Relaxed structures: bilayer NbCrSe5

The layers stand free in vacuum.

One layer alone (2 Cr, 2 Nb and 10 Se atoms), relaxed in r2SCAN+rVV10:
14
Lattice="3.5238 0 0 0 10.3874 0 0 0 30.24" pbc="T T F"
Se 2.643 8.043 15.403
Se 2.643 5.903 16.381
Se 0.881 0.027 16.941
Nb 0.881 7.704 17.331
Se 2.643 3.038 18.074
Cr 2.643 0.632 18.65
Se 2.643 8.544 19.106
Se 0.881 5.885 19.373
Cr 0.881 3.41 19.83
Se 0.881 1.004 20.405
Nb 2.643 6.725 21.148
Se 2.643 4.016 21.539
Se 0.881 8.527 22.097
Se 0.881 6.388 23.076
